Relaxed structures from a DFT study of a regular Hf-O bond near the interface of amorphous HfO2 on amorphous InGaZn4O7

They can include metastable forms and reference structures, such as a clean host or a free molecule. Learned potentials proposed many of the starting structures, and made any amorphous part.

A reaction's end (Ga11H2Hf40In11O157Zn44), relaxed in r2SCAN:
265
Lattice="11 0 0 0 11 0 0 0 26.5684" pbc="T T T"
O 4.359 8.592 0.098
O 10.911 7.023 0.55
O 2.937 6.438 0.657
In 1.43 2.474 0.887
O 6.739 8.891 0.934
O 9.723 9.423 0.904
O 1.922 9.979 1.135
Zn 7.32 7.045 1.152
Zn 0.141 10.733 1.223
O 6.162 5.494 1.277
Zn 5.92 1.734 1.418
O 1.273 4.443 1.472
Zn 2.882 8.345 1.485
O 5.183 10.931 1.478
In 7.979 10.411 1.643
O 10.819 1.513 2.038
Zn 4.422 5.938 1.981
Zn 3.342 0.037 2.112
Zn 10.149 7.837 2.221
O 7.776 1.383 2.263
O 5.274 3.237 2.385
O 2.589 1.785 2.484
O 8.846 4.068 2.649
Zn 5.529 9.08 2.587
Zn 6.859 4.281 2.688
Ga 9.251 2.311 2.806
O 8.398 7.203 2.771
O 4.21 7.743 2.839
Zn 1.444 5.142 3.238
O 3.438 5.365 3.589
O 0.089 6.489 3.617
O 7.036 9.911 3.593
In 3.725 3.171 3.733
Zn 0.954 1.815 3.755
O 10.268 9.153 3.88
O 3.991 10.508 3.943
In 9 5.661 4.115
Zn 5.78 0.221 4.379
O 1.693 3.501 4.419
O 9.935 1.842 4.522
O 2.179 8.33 4.492
O 7.031 4.849 4.571
Ga 3.576 6.971 4.633
Zn 8.222 8.718 4.567
Zn 10.161 10.905 4.739
Ga 0.4 7.924 4.756
O 5.053 2.039 4.975
O 1.266 0.256 5.082
Ga 2.743 9.99 5.145
Zn 6.395 3.332 5.51
O 5.064 7.367 5.641
O 8.271 7.149 5.662
O 10.054 4.933 5.838
Zn 1.054 4.663 5.915
Zn 9.575 3.043 6.129
Zn 6.513 6.113 6.087
O 8.879 10.301 6.074
O 2.413 6.083 6.202
O 6.001 10.825 6.365
Ga 1.19 1.324 6.64
O 0.112 7.904 6.564
Zn 4.69 1.316 6.749
O 7.782 2.379 6.721
Zn 5.37 8.95 6.703
Ga 7.699 0.462 6.905
O 0.475 2.978 6.928
O 5.359 4.476 6.87
O 3.291 9.431 6.854
In 9.48 6.533 7.317
O 2.869 1.081 7.362
Zn 10.232 9.541 7.362
Zn 3.708 5.26 7.463
Zn 2.008 7.654 7.533
O 0.062 0.309 7.699
O 7.658 5.481 7.943
O 6.366 8.304 8.298
In 6.611 3.616 8.413
Ga 2.696 10.434 8.445
O 5.23 1.995 8.508
O 7.728 0.244 8.726
Zn 0.657 3.857 8.722
O 10.703 5.541 8.74
O 9.416 8.366 8.735
O 3.479 6.876 8.818
O 1.461 9.088 8.826
O 2.62 4.126 8.861
Zn 3.332 2.342 9.205
Ga 0.266 0.911 9.444
Zn 4.654 8.324 9.371
Zn 5.806 0.492 9.561
In 6.758 6.42 9.567
O 4.237 10.226 9.563
O 2.078 0.762 9.806
In 7.719 9.313 9.764
O 10.743 2.584 9.884
O 5.351 4.88 10.028
In 10.928 8.907 10.275
Zn 8.305 1.362 10.4
O 7.388 3.111 10.429
In 3.295 5.477 10.422
O 10.138 10.865 10.4
Ga 10.297 5.876 10.473
O 6.084 7.989 10.806
O 8.441 6.101 10.886
O 4.04 2.129 11.074
O 0.553 7.091 11.077
O 6.953 10.984 11.091
Zn 5.584 3.349 11.347
In 3.407 0.012 11.487
O 8.94 8.847 11.495
Zn 8.427 4.255 11.657
Zn 10.82 2.619 11.839
O 10.431 4.547 11.779
O 1.667 9.823 11.918
O 2.282 4.603 12.11
O 3.743 6.876 12.104
Zn 2.111 7.961 12.071
Zn 9.35 10.622 12.213
O 9.115 1.618 12.297
Zn 2.753 2.68 12.473
Zn 8.28 7.359 12.517
Ga 5.202 7.968 12.467
O 4.734 9.744 12.577
Zn 6.392 10.792 12.928
Zn 0.616 5.519 13.046
O 1.012 1.822 13.178
O 5.174 4.024 13.159
O 6.502 7.064 13.444
O 3.765 0.971 13.484
Zn 3.554 5.2 13.545
Zn 1.054 10.832 13.54
O 8.208 4.138 13.614
O 1.388 7.264 13.727
O 6.573 1.618 13.79
Ga 8.292 2.294 13.843
O 9.533 6.71 13.88
O 10.215 10.039 13.856
Zn 6.483 5.097 14.031
Zn 10.716 8.182 14.281
O 7.165 9.626 14.313
O 3.009 3.253 14.462
Zn 4.073 10.351 14.637
Hf 4.861 2.278 14.68
O 0.012 4.383 14.698
O 4.482 8.386 14.835
O 2.084 10.01 15.021
Hf 1.176 2.819 15.087
O 9.306 1.546 15.181
Hf 9.296 5.314 15.337
O 3.151 5.92 15.339
Hf 2.539 7.85 15.367
Hf 8.759 10.385 15.366
Hf 6.509 7.908 15.509
O 7.287 5.958 15.643
O 5.242 3.864 15.973
O 4.808 0.769 16.074
O 0.617 7.92 16.117
O 8.475 8.397 16.119
O 0.824 1.314 16.288
O 8.264 3.81 16.279
O 7.583 0.476 16.61
O 10.289 10.05 16.59
O 1.975 3.549 16.875
Hf 3.542 4.822 17.005
O 5.32 6.532 17.011
Hf 1.318 10.392 16.998
O 5.908 9.098 17.059
Hf 8.815 2.093 17.224
O 9.804 6.055 17.158
O 2.852 8.8 17.213
Hf 6.654 4.713 17.385
Hf 10.092 8.077 17.414
Hf 5.872 0.078 17.695
O 10.3 3.513 18.11
Hf 4.446 7.947 18.168
O 2.115 0.623 18.346
O 2.998 6.23 18.347
O 10.163 1.02 18.368
Hf 1.022 2.281 18.379
O 7.31 2.851 18.351
O 4.914 4.234 18.465
O 0.331 9.391 18.636
O 7.686 5.854 18.782
O 8.771 8.667 18.932
O 4.698 9.884 18.973
O 7.481 0.246 19.077
O 5.116 1.483 19.235
Hf 9.598 5.123 19.171
O 0.324 6.823 19.343
O 2.294 3.72 19.36
Hf 9.361 10.614 19.581
O 5.617 7.42 19.808
Hf 4.19 3.199 20.044
Hf 1.88 5.619 20.09
Hf 7.659 7.627 20.23
Hf 7.211 1.971 20.343
Hf 1.041 8.683 20.348
O 8.64 3.661 20.449
O 0.666 1.955 20.496
O 2.752 7.557 20.633
Hf 4.347 10.944 20.581
O 10.961 4.656 20.73
O 2.41 10.178 20.758
O 8.997 1.126 20.887
O 9.025 6.404 20.898
O 5.904 3.433 21.084
O 3.65 5.051 21.144
O 10.886 10.312 21.052
O 3.335 1.621 21.214
O 8.385 9.502 21.336
O 6.162 0.471 21.424
Hf 10.094 2.734 21.491
Hf 4.689 7.383 21.633
Hf 1.566 0.668 21.819
O 4.731 9.41 21.922
O 10.962 7.92 22.024
O 6.746 7.921 22.123
O 1.448 5.895 22.311
Hf 10.25 5.866 22.416
O 7.722 2.429 22.722
O 5.66 5.872 22.678
Hf 6.646 10.002 22.698
Hf 9.857 9.821 22.813
Hf 6.626 4.082 22.902
O 10.873 1.232 22.956
O 1.984 3.316 23.064
Hf 3.188 4.803 23.127
O 10.385 3.894 23.188
O 1.277 9.706 23.241
O 8.292 5.487 23.332
O 3.558 7.25 23.368
Hf 1.534 7.665 23.46
O 8.291 10.903 23.593
O 4.759 3.473 23.653
O 2.35 0.927 23.809
O 8.888 8.237 23.801
O 5.728 0.487 24.148
Hf 7.091 7.042 24.072
H 9.708 1.414 24.158
Hf 0.764 2.523 24.439
O 10.955 6.722 24.468
O 6.104 8.834 24.487
Hf 7.436 1.516 24.722
Hf 4.063 1.854 24.768
Zn 9.243 4.092 24.842
O 2.473 5.624 24.865
O 9.507 1.898 24.991
O 7.367 3.649 24.986
O 10.516 9.93 24.988
O 5.584 6.08 25.242
Hf 1.868 10.413 25.203
O 2.06 8.351 25.307
H 10.025 10.651 25.415
Hf 3.895 7.112 25.491
O 3.724 0.011 25.723
O 2.558 2.849 25.69
O 0.042 4.006 25.723
Hf 9.792 8.002 25.701
O 8.169 6.934 25.909
O 0.808 0.937 26.053
O 5.506 2.365 26.115
Hf 5.588 10.099 26.084
O 7.366 0.215 26.276
Zn 6.021 4.355 26.255
Hf 1.12 5.608 26.429

A reaction's end (Ga11H2Hf40In11O157Zn44), relaxed in HSE06:
265
Lattice="11 0 0 0 11 0 0 0 26.5684" pbc="T T T"
O 1.244 0.348 0.092
O 4.354 8.644 0.206
O 10.981 7.037 0.494
O 2.993 6.455 0.731
In 1.49 2.286 0.942
O 6.804 8.958 0.889
O 9.753 9.398 0.89
Zn 7.355 7.076 1.086
O 6.22 5.495 1.302
Zn 5.857 1.77 1.399
O 1.317 4.312 1.491
Zn 0.32 10.421 1.488
In 8.048 10.498 1.523
O 5.13 10.958 1.507
Zn 2.951 8.263 1.638
Zn 4.496 5.944 2.024
O 10.866 1.465 2.141
Zn 10.193 7.769 2.156
O 1.901 9.672 2.25
O 7.822 1.393 2.299
Zn 3.352 10.966 2.327
Zn 5.604 9.122 2.511
O 2.672 1.776 2.588
O 5.408 3.217 2.569
O 8.935 4.053 2.726
Zn 6.963 4.31 2.696
Ga 9.315 2.285 2.83
O 8.451 7.162 2.771
O 4.399 7.709 2.969
Zn 1.503 5.091 3.222
O 3.481 5.363 3.643
O 0.157 6.466 3.633
O 7.128 9.925 3.551
Zn 1.002 1.808 3.796
In 3.778 3.163 3.771
O 10.292 9.133 3.915
In 9.071 5.644 4.145
O 4.119 10.491 4.124
Zn 5.899 0.193 4.423
Zn 8.267 8.609 4.383
O 1.76 3.49 4.476
O 9.964 1.831 4.581
O 7.113 4.845 4.627
Ga 3.696 6.972 4.66
Ga 0.456 7.92 4.748
O 2.266 8.249 4.708
Zn 10.172 10.89 4.763
O 5.085 2.039 5.046
O 1.323 0.247 5.142
Ga 2.782 9.966 5.188
Zn 6.414 3.337 5.519
O 8.325 7.154 5.656
O 5.088 7.323 5.801
O 10.088 4.93 5.876
Zn 1.09 4.647 5.952
Zn 9.61 3.036 6.149
Zn 6.581 6.106 6.115
O 8.946 10.386 6.16
O 2.422 6.027 6.316
O 6.078 10.83 6.415
O 0.116 7.899 6.557
Ga 1.231 1.316 6.678
Zn 4.72 1.27 6.778
O 7.809 2.408 6.783
Zn 5.399 8.969 6.77
O 5.392 4.465 6.91
O 3.345 9.484 6.925
Ga 7.745 0.493 6.978
O 0.506 2.959 6.959
In 9.504 6.556 7.321
O 2.9 1.116 7.428
Zn 10.253 9.53 7.381
Zn 3.758 5.275 7.524
Zn 2.034 7.643 7.54
O 0.154 0.272 7.74
O 7.655 5.526 7.985
In 6.615 3.644 8.438
O 6.383 8.344 8.387
O 5.278 2.002 8.516
Ga 2.689 10.441 8.488
Zn 0.674 3.879 8.746
O 10.695 5.554 8.741
O 7.742 0.257 8.784
O 9.435 8.367 8.761
O 1.483 9.067 8.841
O 2.637 4.135 8.922
O 3.526 6.891 8.873
Zn 3.358 2.343 9.206
Ga 0.269 0.915 9.465
Zn 4.657 8.356 9.481
Zn 5.765 0.519 9.634
In 6.75 6.461 9.604
O 4.212 10.246 9.622
O 2.068 0.764 9.844
O 10.7 2.582 9.82
In 7.742 9.336 9.804
O 5.368 4.903 10.033
In 10.969 8.939 10.304
Zn 8.267 1.362 10.44
O 7.378 3.13 10.413
O 10.146 10.863 10.407
In 3.319 5.512 10.46
Ga 10.277 5.931 10.461
O 8.432 6.13 10.875
O 6.07 7.977 10.874
O 4.085 2.097 11.049
O 0.525 7.12 11.086
O 6.928 10.974 11.107
Zn 5.576 3.358 11.364
O 8.943 8.86 11.491
In 3.328 10.991 11.539
Zn 8.421 4.288 11.637
O 10.415 4.566 11.714
Zn 10.755 2.641 11.772
O 1.597 9.807 11.931
O 2.289 4.619 12.067
O 3.71 6.91 12.088
Zn 2.061 7.962 12.178
Zn 9.401 10.623 12.235
O 9.076 1.612 12.294
Zn 2.744 2.693 12.379
Zn 8.283 7.395 12.546
Ga 5.163 7.961 12.568
O 4.702 9.745 12.582
Zn 6.353 10.799 12.943
O 1.021 1.846 12.955
Zn 0.538 5.482 13.068
O 5.135 4.032 13.16
O 6.528 7.048 13.434
O 3.711 0.947 13.456
O 8.162 4.123 13.557
Zn 3.474 5.141 13.603
Zn 1.028 10.878 13.679
O 6.522 1.638 13.768
Ga 8.248 2.293 13.849
O 1.374 7.147 13.784
O 9.536 6.68 13.885
O 10.184 9.992 13.874
Zn 6.471 5.105 13.98
Zn 10.727 8.146 14.337
O 7.144 9.608 14.283
O 2.943 3.22 14.38
O 10.906 4.289 14.628
Zn 4.052 10.278 14.61
Hf 4.788 2.259 14.664
O 4.49 8.236 14.735
O 2.155 9.747 14.89
Hf 1.119 2.716 14.951
O 9.273 1.551 15.176
Hf 9.259 5.283 15.347
O 3.085 5.782 15.415
Hf 2.554 7.738 15.43
Hf 8.717 10.348 15.366
Hf 6.482 7.872 15.531
O 0.946 0.891 15.576
O 7.245 5.923 15.615
O 4.745 0.722 16.012
O 5.081 3.801 16.019
O 8.447 8.373 16.113
O 8.164 3.791 16.221
O 0.624 7.963 16.164
O 7.505 0.483 16.531
O 10.228 10.018 16.601
O 1.8 3.354 16.775
Hf 1.284 10.316 16.85
O 5.347 6.599 17.009
O 5.844 9.129 17.009
Hf 3.36 4.659 17.095
O 9.793 6.058 17.13
Hf 8.692 2.095 17.201
O 2.873 8.817 17.191
Hf 6.559 4.742 17.356
Hf 10.077 8.072 17.464
Hf 5.818 0.093 17.653
O 1.923 0.748 18.04
O 10.201 3.536 18.039
Hf 4.432 7.957 18.186
O 10.125 1.061 18.255
O 7.197 2.883 18.303
O 2.937 6.262 18.264
Hf 0.881 2.348 18.462
O 4.848 4.285 18.478
O 0.281 9.466 18.634
O 7.633 5.855 18.719
O 8.72 8.701 18.91
O 7.462 0.317 18.985
O 4.718 9.905 18.97
O 5.051 1.52 19.204
O 2.288 3.842 19.179
Hf 9.498 5.128 19.153
O 0.297 6.946 19.31
Hf 9.338 10.648 19.528
O 5.599 7.446 19.827
Hf 1.828 5.731 20.04
Hf 4.136 3.267 20.073
Hf 7.155 2.012 20.282
O 8.578 3.684 20.339
Hf 7.616 7.714 20.268
Hf 1.045 8.813 20.339
Hf 4.314 0.007 20.539
O 0.618 2.046 20.456
O 2.763 7.641 20.535
O 2.356 10.365 20.487
O 10.92 4.724 20.662
O 8.947 1.171 20.788
O 8.947 6.435 20.891
O 10.823 10.379 21.041
O 5.849 3.433 21.094
O 3.57 5.09 21.108
O 3.287 1.697 21.177
O 8.287 9.531 21.271
O 6.13 0.531 21.406
Hf 9.988 2.784 21.478
Hf 4.643 7.441 21.645
Hf 1.531 0.731 21.796
O 4.657 9.487 21.908
O 10.89 8.03 22.004
O 1.39 6.046 22.246
O 6.651 7.992 22.152
Hf 10.222 5.944 22.398
O 7.824 2.552 22.649
O 5.609 5.888 22.671
Hf 6.535 10.084 22.724
O 10.828 1.363 22.827
Hf 9.783 9.781 22.778
Hf 6.527 4.084 22.941
O 1.644 9.762 22.906
O 1.846 3.498 23.008
O 10.287 4.014 23.107
Hf 3.118 4.911 23.121
O 3.481 7.227 23.34
O 8.193 5.494 23.384
Hf 1.461 7.795 23.433
O 4.605 3.521 23.634
O 8.273 10.894 23.556
O 2.261 1.076 23.755
O 8.761 8.254 23.767
Hf 7.039 7.081 24.087
O 5.736 0.663 24.183
Hf 0.552 2.733 24.326
O 10.916 6.746 24.363
O 6.001 8.906 24.502
H 10.939 0.696 24.597
Hf 7.751 1.548 24.619
O 10.804 9.539 24.614
Hf 4.016 1.906 24.798
O 7.109 3.591 24.941
Zn 9.068 4.227 24.86
O 2.495 5.641 24.949
Hf 1.851 10.463 24.979
O 9.512 2.229 25.083
O 2.169 8.464 25.24
H 0.119 0.777 25.337
O 5.543 6.163 25.277
Hf 3.853 7.2 25.529
O 10.92 4.247 25.637
Hf 9.854 8.031 25.608
O 3.718 10.987 25.589
O 2.22 2.778 25.652
O 8.185 6.945 25.872
Hf 5.556 10.183 26.079
Zn 5.852 4.4 26.244
O 7.27 0.41 26.298
O 4.999 2.611 26.36
Hf 1.147 5.528 26.486

A reaction's end (Ga11H2Hf40In11O157Zn44), relaxed in HSE06:
265
Lattice="11 0 0 0 11 0 0 0 26.5684" pbc="T T T"
O 4.319 8.617 0.174
O 1.386 0.2 0.261
O 10.968 7.003 0.515
O 2.965 6.434 0.737
In 1.517 2.188 0.913
O 6.766 8.934 0.95
O 9.733 9.36 0.987
Zn 7.33 7.07 1.132
O 6.219 5.476 1.3
Zn 5.814 1.773 1.394
O 1.355 4.235 1.466
O 5.151 10.942 1.549
Zn 0.334 10.341 1.583
In 8.022 10.477 1.579
Zn 2.959 8.236 1.657
Zn 4.493 5.904 2.03
O 10.861 1.438 2.139
Zn 10.183 7.727 2.194
O 7.803 1.387 2.322
Zn 3.337 10.926 2.31
O 1.907 9.589 2.388
O 2.683 1.741 2.599
O 5.39 3.22 2.57
Zn 5.585 9.114 2.601
O 8.939 4.033 2.73
Zn 6.965 4.283 2.693
Ga 9.316 2.262 2.83
O 8.438 7.134 2.803
O 4.401 7.663 2.98
Zn 1.494 5.044 3.203
O 3.467 5.331 3.641
O 0.165 6.437 3.632
O 7.14 9.912 3.592
Zn 1 1.784 3.781
In 3.768 3.138 3.777
O 10.299 9.107 3.946
O 4.152 10.435 4.112
In 9.064 5.617 4.159
Zn 5.905 0.208 4.423
Zn 8.282 8.603 4.429
O 1.746 3.465 4.472
O 9.966 1.808 4.586
O 7.107 4.823 4.627
Ga 3.692 6.926 4.677
Ga 0.47 7.89 4.755
O 2.278 8.207 4.764
Zn 10.186 10.873 4.78
O 5.081 2.022 5.05
O 1.34 0.231 5.139
Ga 2.793 9.94 5.168
Zn 6.414 3.318 5.523
O 8.324 7.13 5.674
O 5.09 7.3 5.806
Zn 1.093 4.628 5.949
O 10.09 4.91 5.881
Zn 6.582 6.087 6.12
Zn 9.617 3.014 6.152
O 8.95 10.357 6.166
O 2.434 5.995 6.316
O 6.084 10.82 6.416
O 0.122 7.871 6.565
Ga 1.242 1.306 6.669
Zn 4.727 1.25 6.787
O 7.814 2.39 6.781
Zn 5.399 8.958 6.758
O 5.395 4.448 6.914
O 3.359 9.49 6.922
Ga 7.753 0.475 6.976
O 0.515 2.947 6.963
In 9.508 6.54 7.328
O 2.905 1.118 7.43
Zn 10.273 9.512 7.386
Zn 3.764 5.258 7.535
Zn 2.041 7.633 7.531
O 0.152 0.27 7.73
O 7.66 5.508 7.989
In 6.621 3.632 8.439
O 6.388 8.336 8.377
O 5.282 1.994 8.522
Ga 2.696 10.438 8.483
Zn 0.681 3.874 8.747
O 10.703 5.547 8.742
O 7.746 0.249 8.783
O 9.441 8.357 8.766
O 1.482 9.069 8.828
O 2.641 4.134 8.933
O 3.527 6.89 8.868
Zn 3.361 2.34 9.204
Ga 0.271 0.916 9.454
Zn 4.661 8.357 9.468
Zn 5.772 0.51 9.635
In 6.751 6.459 9.595
O 4.214 10.245 9.623
O 2.069 0.764 9.839
O 10.701 2.581 9.819
In 7.748 9.331 9.798
O 5.369 4.906 10.034
In 10.974 8.945 10.304
Zn 8.274 1.363 10.43
O 7.378 3.127 10.412
O 10.147 10.867 10.399
In 3.323 5.518 10.464
Ga 10.283 5.937 10.456
O 8.436 6.135 10.866
O 6.08 7.986 10.862
O 4.081 2.106 11.051
O 0.533 7.124 11.078
O 6.938 10.977 11.109
Zn 5.575 3.364 11.367
In 3.325 0.005 11.537
O 8.951 8.866 11.487
Zn 8.428 4.29 11.62
O 10.421 4.57 11.707
Zn 10.761 2.644 11.771
O 1.595 9.818 11.925
O 2.293 4.637 12.077
O 3.718 6.927 12.08
Zn 2.071 7.976 12.161
Zn 9.395 10.633 12.225
O 9.078 1.624 12.285
Zn 2.745 2.706 12.382
Zn 8.284 7.399 12.53
Ga 5.17 7.981 12.549
O 4.702 9.76 12.574
Zn 6.346 10.823 12.94
O 1.024 1.858 12.967
Zn 0.549 5.494 13.053
O 5.135 4.053 13.16
O 6.529 7.072 13.425
O 3.717 0.965 13.458
O 8.165 4.14 13.541
Zn 3.472 5.152 13.628
Zn 1.021 10.906 13.678
O 6.518 1.661 13.763
Ga 8.245 2.31 13.832
O 1.38 7.165 13.766
O 9.541 6.698 13.866
O 10.183 10.016 13.867
Zn 6.476 5.128 13.962
Zn 10.729 8.167 14.309
O 7.133 9.632 14.283
O 2.948 3.241 14.371
O 10.915 4.309 14.622
Zn 4.057 10.304 14.609
Hf 4.789 2.283 14.672
O 4.492 8.262 14.734
O 2.154 9.786 14.886
Hf 1.132 2.746 14.965
O 9.266 1.563 15.157
Hf 9.262 5.301 15.323
O 3.067 5.81 15.445
Hf 2.554 7.768 15.406
Hf 8.711 10.372 15.359
Hf 6.485 7.893 15.517
O 0.938 0.93 15.607
O 7.246 5.943 15.597
O 4.748 0.742 16.013
O 5.067 3.826 16.024
O 0.621 7.984 16.134
O 8.443 8.389 16.097
O 8.166 3.811 16.199
O 7.511 0.502 16.543
O 10.22 10.037 16.588
O 1.828 3.373 16.783
Hf 1.28 10.33 16.845
O 5.347 6.607 16.995
O 5.856 9.144 17.017
Hf 3.361 4.713 17.14
O 9.79 6.068 17.105
Hf 8.711 2.12 17.175
O 2.876 8.814 17.179
Hf 6.567 4.756 17.335
Hf 10.073 8.079 17.432
Hf 5.812 0.115 17.664
O 10.212 3.553 18.026
O 1.922 0.732 18.078
O 10.124 1.074 18.244
Hf 4.457 7.98 18.164
O 7.204 2.88 18.276
O 2.978 6.311 18.362
Hf 0.888 2.354 18.464
O 4.869 4.311 18.479
O 0.304 9.446 18.582
O 7.635 5.867 18.701
O 8.736 8.696 18.906
O 7.434 0.287 18.997
O 4.672 9.93 18.971
Hf 9.5 5.14 19.145
O 5.08 1.529 19.203
O 2.294 3.883 19.168
O 0.292 6.916 19.28
Hf 9.321 10.659 19.508
O 5.582 7.472 19.844
Hf 4.15 3.285 20.061
Hf 1.799 5.721 20.093
Hf 7.146 2.017 20.251
O 8.569 3.69 20.32
Hf 7.623 7.734 20.273
Hf 1 8.804 20.309
O 0.603 2.087 20.449
Hf 4.303 0.011 20.567
O 10.894 4.741 20.678
O 2.353 10.302 20.671
O 8.93 1.182 20.765
O 2.648 7.61 20.763
O 8.915 6.427 20.897
O 3.252 1.724 21.039
O 10.81 10.386 20.967
O 5.859 3.432 21.101
O 3.555 5.047 21.169
O 8.334 9.547 21.279
O 6.115 0.542 21.406
Hf 9.966 2.792 21.488
Hf 4.67 7.421 21.683
Hf 1.53 0.792 21.812
O 10.905 7.968 21.921
O 4.672 9.465 21.922
O 6.69 8.031 22.161
O 1.353 5.911 22.329
Hf 10.172 5.956 22.427
O 7.861 2.573 22.669
O 5.741 5.927 22.658
Hf 6.575 10.101 22.715
O 10.79 1.324 22.803
Hf 9.87 9.855 22.77
Hf 6.54 4.09 22.937
O 1.828 3.241 22.977
O 10.267 4.002 23.125
Hf 2.98 4.751 23.133
O 1.117 9.787 23.096
Hf 1.525 7.767 23.332
O 8.253 5.53 23.43
O 3.517 7.172 23.373
O 2.696 0.772 23.525
O 8.3 10.917 23.528
O 4.628 3.541 23.624
O 8.87 8.27 23.776
Hf 7.066 7.116 24.085
O 5.787 0.675 24.166
Hf 0.44 2.639 24.391
O 10.979 6.883 24.361
O 6.077 8.941 24.506
Hf 7.751 1.527 24.635
Hf 4.088 1.851 24.74
H 0.577 0.858 24.838
O 7.163 3.598 24.949
Zn 9.064 4.217 24.877
O 2.487 5.544 24.97
O 10.486 9.923 24.993
Hf 1.896 10.557 25.02
O 9.547 2.087 25.162
O 2.126 8.483 25.152
O 5.557 6.199 25.275
H 10.133 10.718 25.411
Hf 3.815 7.158 25.521
O 2.206 2.604 25.566
O 3.784 0.034 25.692
O 10.874 4.244 25.659
Hf 9.837 8.023 25.666
O 8.19 6.986 25.911
Hf 5.567 10.148 26.122
Zn 5.863 4.406 26.227
O 7.304 0.352 26.3
O 5.052 2.613 26.332
Hf 1.137 5.493 26.511
